Relaxed crystal structures

Mn2Al3Si2 (Cm), relaxed in r2SCAN:
{"group": "Cm", "cell": {"a": 8.224, "b": 3.017, "c": 8.222, "beta": 115.28}, "sites": [["Mn", "2a", 0, 0, 0], ["Mn", "2a", 0.2868, 0, 0.3582], ["Al", "2a", 0.0544, 0, 0.5011], ["Al", "2a", 0.2315, 0, 0.8736], ["Al", "2a", 0.4215, 0, 0.7006], ["Si", "2a", 0.5326, 0, 0.2433], ["Si", "2a", 0.7586, 0, 0.1268]]}
